Relaxed structures: amorphous Hf75Ti16Sr9 oxide

A learned potential made each cell by melting and quenching, and DFT then relaxed it at 0 K.

A cell of the glass, with its volume free (Hf26O67Sr3Ti6), relaxed in r2SCAN+rVV10:
102
Lattice="10.884 0 0 0 10.884 0 0 0 10.884" pbc="T T T"
O 5.16 0.539 0.348
O 4.076 8.785 0.289
Hf 0.032 0.964 0.386
Hf 8.747 9.288 0.37
Sr 0.599 6.869 0.581
Ti 2.108 3.484 0.717
O 6.703 8.293 0.667
Hf 9.154 3.65 0.803
O 7.204 2.916 1.04
O 7.438 5.542 1.176
O 1.813 1.779 1.308
O 7.503 10.586 1.549
O 4.017 3.085 1.609
Hf 5.652 4.246 1.599
Hf 5.403 9.762 1.566
O 9.417 7.921 1.71
O 10.069 10.529 1.693
O 1.92 4.89 1.796
O 9.973 5.211 1.775
O 3.18 10.397 2.038
O 4.807 5.968 2.098
O 10.219 2.381 2.155
O 1.765 7.556 2.503
Hf 3.594 1.376 2.641
Hf 8.557 6.395 2.567
O 5.404 0.513 2.969
O 4.813 8.571 3.088
Hf 8.819 10.858 3.268
Hf 2.784 9.01 3.414
O 6.42 4.225 3.457
Hf 1.988 5.901 3.666
O 7.739 1.798 3.799
O 7.109 7.247 3.8
O 2.031 1.579 3.921
Hf 0.258 2.468 3.932
Hf 5.103 6.672 3.914
O 8.765 5.144 4.204
O 0.758 4.38 4.324
O 3.609 4.885 4.369
O 9.401 9.141 4.364
O 7.166 10.169 4.374
O 10.107 0.815 4.484
O 4.383 2.149 4.533
Ti 7.733 3.5 4.493
O 3.274 7.358 4.624
Hf 6.08 0.959 4.836
O 1.25 9.394 4.768
O 0.543 6.829 4.94
O 3.543 10.474 4.865
Hf 7.652 8.469 5.321
O 9.538 3.158 5.353
Ti 10.795 8.613 5.505
Hf 10.242 5.253 5.596
Hf 4.556 3.811 5.728
O 5.729 5.601 5.687
Ti 2.584 1.236 5.83
O 6.506 2.996 5.835
O 9.125 7.148 5.948
O 5.621 8.197 5.921
O 0.937 1.897 6.097
Hf 9.817 1.328 6.515
Hf 3.996 9.454 6.516
O 5.384 0.084 6.563
O 7.876 0.792 6.656
O 3.47 2.468 6.864
O 10.483 10.385 6.961
O 1.009 4.994 7.231
Hf 5.449 6.699 7.311
O 2.504 10.688 7.275
O 9.306 5.113 7.398
O 3.466 7.551 7.384
O 0.171 8.065 7.406
O 7.796 8.831 7.389
O 4.532 4.809 7.742
Hf 1.595 6.744 8.02
Hf 6.849 10.597 8.008
O 9.824 2.533 8.086
Hf 9.115 7.09 8.06
Sr 7.396 3.593 8.171
O 7.173 6.26 8.292
O 4.845 9.55 8.536
Hf 0.775 10.098 8.574
Hf 10.616 4.194 8.807
O 6.363 1.544 8.997
Sr 3.755 1.217 9.184
O 10.816 6.304 9.183
O 1.936 8.608 9.28
O 5.07 6.913 9.425
Ti 4.071 5.01 9.509
O 1.293 0.808 9.634
Ti 3.785 8.323 9.571
O 2.664 6.218 9.704
O 7.667 10.348 9.821
O 8.896 4.483 9.896
O 3.121 3.543 9.988
O 8.615 7.621 9.963
O 10.382 9.923 10.144
O 5.662 4.718 10.418
Hf 6.878 6.648 10.431
O 9.146 1.699 10.74
O 0.388 3.488 10.669
Hf 7.038 1.153 10.878

A cell of the glass, with its volume free (Hf26O65Sr3Ti5), relaxed in r2SCAN+rVV10:
99
Lattice="10.8221 0 0 0 10.8221 0 0 0 10.8221" pbc="T T T"
Hf 9.755 1.266 0.118
O 8.048 2.573 0.106
O 1.473 7.666 0.056
Hf 2.969 9.049 0.301
O 9.074 10.165 0.46
O 4.696 2.713 0.557
Hf 0.015 6.259 0.578
O 3.38 0.239 1.003
O 6.257 0.218 1.258
O 7.598 5.45 1.333
O 1.385 9.809 1.437
O 4.018 7.833 1.563
O 10.229 4.535 1.714
Ti 1.829 0.919 1.803
Hf 8.317 3.576 1.845
O 1.906 5.47 1.785
Hf 6.143 6.771 1.847
O 0.192 2.077 1.884
O 4.583 5.176 1.929
Hf 7.796 10.174 2.033
O 8.731 1.304 2.156
O 10.419 7.395 2.15
O 7.208 8.318 2.343
O 2.61 2.635 2.4
Hf 4.683 3.174 2.509
Hf 0.974 3.928 2.745
O 6.642 3.301 2.772
Hf 3.271 6.539 2.923
Hf 0.426 8.903 2.936
O 9.519 9.995 3.312
O 1.165 0.264 3.531
O 4.879 1.345 3.513
Hf 10.166 1.294 3.658
O 9.153 3.162 3.838
O 5.198 6.878 3.765
O 1.957 7.857 3.808
O 0.307 5.391 4.075
O 7.118 10.309 4.334
Ti 5.367 0.07 4.571
O 0.734 2.842 4.575
O 4.778 3.867 4.617
O 4.369 9.402 4.765
O 2.882 5.708 4.872
Sr 6.96 2.765 5.127
O 10.746 8.577 5.081
Hf 8.929 9.417 5.243
Hf 9.935 4.382 5.32
Hf 5.65 7.909 5.43
O 9.655 0.549 5.458
O 7.935 4.923 5.513
Hf 1.041 6.752 5.479
O 7.65 7.814 5.568
Sr 2.158 10.028 5.721
Ti 4.241 4.94 5.89
O 3.109 1.543 6.081
O 5.579 0.801 6.28
O 9.844 6.384 6.276
Hf 1.583 2.791 6.515
O 0.837 4.85 6.636
O 5.314 6.336 6.559
O 10.18 2.942 6.747
Ti 8.131 6.236 6.752
O 2.144 7.707 6.813
O 3.334 3.877 7.129
O 5.626 9.072 7.209
O 8.647 9.918 7.249
O 0.999 0.761 7.254
O 7.851 1.602 7.312
O 5.938 3.447 7.298
Hf 4.469 2.122 7.446
Hf 9.78 1.035 7.487
Hf 6.795 10.689 7.737
O 8.494 4.765 8.093
O 7.498 7.186 8.384
O 10.598 8.195 8.38
O 1.298 2.871 8.588
Hf 10.65 4.248 8.575
Hf 7.405 3.059 8.841
Hf 1.608 7.59 8.773
O 3.454 1.3 9.042
O 6.003 1.373 8.976
Ti 1.699 0.72 9.081
O 9.558 2.434 9.118
Hf 5.523 8.151 9.093
O 10.152 0.035 9.235
O 3.69 7.352 9.326
O 2.051 9.73 9.256
O 1.11 5.674 9.361
Hf 9.135 9.02 9.425
O 7.139 9.624 9.387
O 6.396 4.509 9.748
Hf 7.855 5.903 10.001
O 4.664 9.681 10.066
O 9.66 4.942 10.235
Sr 3.912 4.923 10.289
O 9.215 7.408 10.609
Hf 5.002 0.842 10.749
O 6.164 7.068 10.678
O 1.059 1.167 10.758

A cell of the glass, with its volume free (Hf26O67Sr3Ti6), relaxed in r2SCAN+rVV10:
102
Lattice="10.7617 0 0 0 10.7617 0 0 0 10.7617" pbc="T T T"
O 2.604 8.399 0.207
O 9.834 9.965 0.238
O 1.619 10.705 0.336
O 1.691 5.576 0.474
O 6.023 6.603 0.465
Ti 4.492 7.649 0.548
Hf 3.595 4.688 0.745
O 8.659 7.147 0.712
O 7.35 9.88 0.751
Hf 5.485 10.578 0.78
O 8.883 2.112 0.913
O 7.908 4.464 1.047
O 6.162 1.862 1.097
Hf 2.664 1.475 1.201
Hf 10.506 5.935 1.204
Hf 0.63 9.083 1.352
Ti 7.437 6.146 1.618
O 3.63 6.549 1.745
Hf 8.635 0.298 1.813
O 4.842 8.927 1.906
O 4.149 0.591 2.213
O 3.293 3.155 2.246
O 5.194 4.56 2.161
O 0.26 4.134 2.31
Hf 9.099 3.511 2.535
Ti 5.376 2.724 2.607
O 0.349 7.331 2.625
O 1.348 1.618 2.718
O 10.019 9.923 2.726
O 9.055 5.681 2.869
O 1.711 9.781 3.01
O 7.086 3.297 3.257
O 7.389 0.282 3.358
O 9.478 1.61 3.41
O 6.629 6.534 3.426
Hf 4.463 6.188 3.511
Hf 3.68 9.602 3.561
Hf 1.718 3.611 3.777
O 2.741 5.276 3.862
Hf 0.384 0.339 3.981
O 5.274 2.044 4.354
O 3.767 7.803 4.427
Sr 7.424 8.765 4.429
O 5.395 9.949 4.381
Hf 10.498 6.789 4.581
Hf 7.629 1.838 4.732
O 8.876 3.722 4.661
O 0.453 4.818 5.044
O 5.096 5.02 5.044
Hf 7.242 5.101 4.992
O 0.714 2.159 5.079
O 3.132 0.14 5.199
O 9.728 8.649 5.255
O 2.874 3.136 5.494
O 8.784 6.266 5.671
Hf 4.835 3.264 5.992
O 6.862 3.361 6.021
O 0.978 7.402 5.992
O 0.719 10.598 5.997
Hf 10.21 3.352 6.133
Hf 4.984 10.632 6.149
O 6.735 0.795 6.292
O 9.069 1.639 6.274
Sr 2.924 6.175 6.41
Hf 2.087 1.376 6.523
O 6.296 8.977 6.561
O 6.667 5.814 6.882
Hf 0.035 8.924 6.974
O 4.163 1.651 7.194
O 9.835 4.727 7.616
O 0.844 2.859 7.731
O 4.471 4.181 7.841
Hf 8.38 6.15 7.803
O 4.213 9.801 7.822
Hf 7.966 0.855 7.91
O 4.669 7.155 7.904
O 9.547 7.757 8.248
Ti 5.737 8.607 8.194
O 9.567 10.299 8.269
O 2.02 0.604 8.396
O 1.552 5.725 8.481
O 1.63 8.509 8.525
Ti 0.426 4.376 8.824
Hf 5.578 5.618 8.876
O 7.13 10.007 8.909
O 6.292 1.877 9.029
O 8.793 2.269 9.025
O 7.088 7.397 8.976
Hf 4.364 2.444 9.132
O 7.468 4.776 9.129
Hf 2.903 9.868 9.385
Sr 0.03 1.18 9.698
Hf 8.582 8.888 9.749
Ti 1.839 6.969 9.898
O 3.794 6.219 10.019
O 4.902 9.104 10.111
O 4.054 0.751 10.334
Hf 7.461 3.085 10.296
O 5.202 3.968 10.286
O 10.258 4.541 10.32
O 2.721 2.983 10.443
O 0.242 7.546 10.712

A cell of the glass, with its volume free (Hf26O65Sr3Ti5), relaxed in r2SCAN+rVV10:
99
Lattice="10.6919 0 0 0 10.6919 0 0 0 10.6919" pbc="T T T"
O 2.747 1.364 0.009
O 3.614 5.875 0.078
Sr 10.653 3.823 0.303
O 6.951 1.256 0.512
O 7.944 3.769 0.542
O 9.166 5.98 0.508
O 5.798 8.785 0.509
O 9.325 9.188 0.517
O 0.83 10.524 0.646
Ti 4.866 4.815 0.806
O 9.602 1.563 0.87
O 6.419 5.896 1.004
Sr 4.835 0.429 1.077
Hf 2.369 7.145 1.339
O 0.293 7.436 1.568
Ti 1.62 1.199 1.821
Hf 7.971 2.016 2.06
O 1.415 2.951 2.071
O 4.436 3.937 2.22
Hf 10.641 9.289 2.192
O 4.221 6.946 2.336
Hf 5.94 7.917 2.267
Hf 8.369 5.379 2.353
O 1.968 8.824 2.51
O 10.182 4.657 2.646
O 3.027 0.73 2.713
O 7.942 7.279 2.67
O 2.211 5.668 2.933
O 4.885 9.665 3.008
O 8.053 0.19 3.081
O 7.296 3.813 3.131
O 0.474 0.374 3.206
O 5.952 1.618 3.211
Hf 1.114 4.145 3.679
O 9.274 2.354 3.812
Hf 5.31 3.396 3.959
O 9.776 9.019 3.963
Hf 2.967 9.733 4.018
Ti 3.716 6.106 4.142
O 6.552 8.489 4.191
Hf 6.366 10.51 4.235
O 5.389 5.515 4.257
Hf 9.579 0.434 4.556
O 3.344 3.722 4.603
O 8.6 5.665 4.67
Hf 8.338 7.778 4.735
O 3.784 7.894 4.7
Hf 8.336 3.64 5.152
O 0.781 5.448 5.188
O 3.51 0.347 5.379
O 1.616 8.875 5.503
O 0.987 2.835 5.633
O 8.071 10.003 5.586
O 6.448 3.499 5.661
O 5.974 0.61 6.023
O 3.305 5.842 6.09
O 8.744 1.766 6.178
O 0.079 0.35 6.261
O 9.718 7.768 6.449
Hf 2.63 3.772 6.506
O 7.227 7.383 6.481
Hf 3.065 7.904 6.635
Hf 10.511 5.855 6.771
O 9.455 4.08 6.852
Sr 5.714 5.536 6.991
O 4.668 9.022 7.121
Hf 0.369 9.25 7.146
Hf 4.292 0.338 7.197
Hf 10.524 2.189 7.187
Hf 7.544 0.428 7.356
O 1.314 7.085 7.648
O 3.011 2.008 7.678
O 2.312 9.774 7.746
O 1.135 4.495 7.776
Ti 7.943 8.116 7.905
O 3.825 4.292 8.147
O 9.118 9.783 8.093
O 5.946 1.495 8.285
O 3.894 7.075 8.439
O 6.753 9.521 8.429
O 7.136 4.322 8.675
O 8.596 1.588 8.838
O 9.102 6.739 8.792
O 0.49 1.175 8.892
Hf 2.489 5.713 8.955
O 6.58 7.118 9.026
Hf 5.041 8.576 9.298
O 0.427 9.106 9.293
O 4.236 10.481 9.304
Ti 3.389 2.742 9.45
Hf 6.942 2.546 9.664
Hf 2.203 10.229 9.733
Hf 9.768 0.21 10.035
O 2.182 3.825 10.025
Hf 7.615 5.682 9.969
O 5.023 3.284 10.363
O 1.166 6.288 10.366
Hf 10.263 7.529 10.36
O 2.998 8.6 10.625

A cell of the glass, with its volume free (Hf26O67Sr3Ti6), relaxed in r2SCAN+rVV10:
102
Lattice="10.8273 0 0 0 10.8273 0 0 0 10.8273" pbc="T T T"
O 10.258 1.999 0.064
Sr 6.24 4.669 0.118
O 1.067 7.775 0.05
Hf 8.129 1.893 0.205
O 0.756 4.248 0.288
O 9.71 9.866 0.373
O 6.138 2.192 0.548
O 5.53 9.5 0.649
O 3.996 0.734 0.716
Hf 9.835 7.692 0.665
O 8.522 3.829 0.771
O 2.989 3.612 1.03
Hf 1.807 6.043 1.007
Sr 2.906 9.492 1.189
Hf 1.203 2.56 1.514
O 5.787 6.439 1.536
Hf 6.659 8.249 1.64
O 3.225 7.202 1.711
Hf 4.45 2.335 1.796
O 10.778 6.198 1.847
O 8.254 1.131 2.047
O 8.403 6.928 2.12
O 0.876 0.495 2.237
Hf 9.799 10.548 2.239
Hf 9.227 4.919 2.327
O 10.471 8.69 2.559
O 4.764 4.155 2.778
O 10.509 3.336 2.864
O 7.943 9.518 2.867
O 2.706 2.021 2.961
O 2.177 5.369 3.032
Hf 4.454 6.244 3.003
O 5.236 8.162 3.272
O 5.538 1.749 3.51
O 7.791 4.236 3.575
O 3.308 10.228 3.687
Ti 1.893 0.517 3.845
Hf 7.246 0.646 3.802
Hf 9.192 7.792 3.87
O 9.538 0.614 4.216
O 9.515 5.857 4.371
O 7.366 7.386 4.64
Hf 9.792 2.687 4.748
Hf 4.839 3.407 4.733
Ti 1.881 5.556 4.747
O 5.421 5.436 4.775
O 3.008 7.25 4.845
O 0.974 1.754 4.945
Hf 4.592 9.073 4.905
O 0.951 9.947 4.939
O 7.756 1.975 5.148
O 6.301 10.168 5.056
O 3.026 4.29 5.235
Hf 7.382 5.385 5.178
O 9.271 9.039 5.439
O 0.484 4.185 5.654
O 0.614 6.711 5.811
O 3.79 2.102 6.059
O 8.773 4.054 6.133
Hf 1.685 8.415 6.065
Hf 7.373 8.784 6.272
Hf 10.28 10.716 6.269
O 6.119 3.555 6.429
Ti 10.05 5.489 6.419
O 5.474 8.075 6.409
O 3.268 9.726 6.435
O 9.93 1.879 6.641
Hf 1.787 2.773 6.583
O 8.434 6.577 6.737
O 8.255 10.71 7.108
Hf 7.899 2.066 7.215
O 0.324 9.209 7.35
O 1.527 0.923 7.512
Hf 4.796 2.742 7.811
O 2.992 3.869 7.772
O 2.237 7.789 8.028
O 6.281 1.443 8.245
O 10.078 5.332 8.219
Ti 3.091 10.454 8.162
O 7.47 8.494 8.255
Sr 4.604 7.132 8.521
O 0.712 3.088 8.648
O 10.061 0.26 8.791
O 3.842 1.147 8.761
Hf 8.316 6.682 8.833
O 6.616 5.821 8.951
O 8.445 2.897 9.069
Ti 0.962 8.507 9.076
O 4.415 9.58 9.07
Ti 0.687 1.232 9.276
O 9.95 8.097 9.276
Hf 8.641 9.773 9.33
O 1.731 10.144 9.53
O 4.605 3.549 9.632
Hf 2.592 3.785 9.785
Hf 9.983 4.031 9.851
O 2.75 5.725 10.053
O 7.399 0.186 10.204
Hf 5.335 0.28 10.158
O 9.297 5.882 10.501
O 1.868 1.797 10.567
O 7.884 8.117 10.722

A cell of the glass, with its volume free (Hf26O66Sr4Ti5), relaxed in r2SCAN+rVV10:
101
Lattice="10.9709 0 0 0 10.9709 0 0 0 10.9709" pbc="T T T"
Hf 2.727 9.628 0.085
Hf 8.177 7.985 0.193
O 5.156 1.44 0.418
O 9.979 9.183 0.422
Hf 3.183 2.006 0.548
O 7.596 10.141 0.472
O 10.125 6.852 0.745
O 7.657 5.997 0.789
O 1.648 0.225 0.855
O 3.914 6.694 1.011
O 4.431 9.779 1.005
O 3.42 3.953 1.133
O 1.508 8.218 1.111
O 0.867 4.864 1.16
Hf 9.483 10.927 1.223
Hf 7.267 3.66 1.26
Ti 2.062 6.4 1.305
O 6.212 7.753 1.276
Hf 6.298 0.281 1.676
O 9.099 3.776 1.899
Ti 10.48 8.156 2.137
O 10.462 1.495 2.178
O 6.014 4.862 2.326
O 8.615 8.175 2.447
O 2.868 1.654 2.545
O 6.7 2.144 2.469
Ti 4.078 4.929 2.547
Hf 4.779 8.566 2.586
Hf 10.46 4.95 2.708
O 10.834 9.929 2.748
Hf 1.108 0.713 2.846
Hf 7.06 6.571 2.844
O 8.16 10.968 2.818
O 2.49 5.961 2.984
O 0.148 6.899 3.22
O 5.307 10.518 3.194
O 4.947 6.546 3.573
O 8.692 5.69 3.718
O 6.465 8.346 3.797
Sr 8.84 2.153 4.021
O 10.939 3.826 4.147
O 4.008 4.102 4.082
O 3.45 8.719 4.087
Hf 8.184 9.507 4.32
Sr 4.566 1.707 4.425
O 0.899 0.939 4.839
Sr 1.56 7.522 5.105
O 8.868 7.919 5.286
O 6.743 5.089 5.356
Hf 4.789 5.583 5.383
O 6.649 10.071 5.43
O 9.082 0.069 5.641
Ti 8.691 5.784 5.613
Hf 4.805 9.125 5.563
O 6.733 1.731 5.717
O 4.174 10.961 6.093
O 8.844 3.945 6.216
O 10.422 6.137 6.229
O 0.072 9.167 6.332
Hf 0.048 0.133 6.379
O 4.747 3.737 6.407
O 5.558 7.306 6.384
Sr 0.344 3.888 6.516
Hf 6.903 3.444 6.638
O 3.178 5.945 6.632
O 3.171 8.66 6.887
Hf 6.986 0.105 7.096
O 8.011 6.615 7.233
Hf 9.792 7.859 7.255
O 1.799 0.231 7.64
O 8.103 9.287 7.635
O 5.616 9.456 7.663
Ti 6.767 7.936 7.817
O 10.606 1.489 7.963
Hf 3.731 10.476 8.028
O 7.739 1.871 8.106
Hf 3.981 4.283 8.202
O 0.738 7.408 8.173
Hf 2.774 7.205 8.266
O 5.434 0.803 8.37
O 6.141 3.923 8.404
O 1.955 4.372 8.388
O 4.315 6.032 9.159
Hf 9.246 2.275 9.337
O 9.339 7.771 9.334
O 10.137 4.04 9.382
O 3.466 8.758 9.39
Hf 1.01 0.664 9.493
Hf 5.936 2.307 9.636
O 3.959 2.863 9.56
O 6.673 7.509 9.65
O 0.95 9.654 9.763
O 3.082 0.362 9.873
Hf 0.943 4.379 10.127
O 1.704 6.367 10.241
Hf 0.175 7.852 10.156
O 10.075 0.824 10.414
O 1.433 2.479 10.448
O 7.741 2.256 10.746
O 5.945 4.235 10.786
Hf 5.601 6.194 10.841
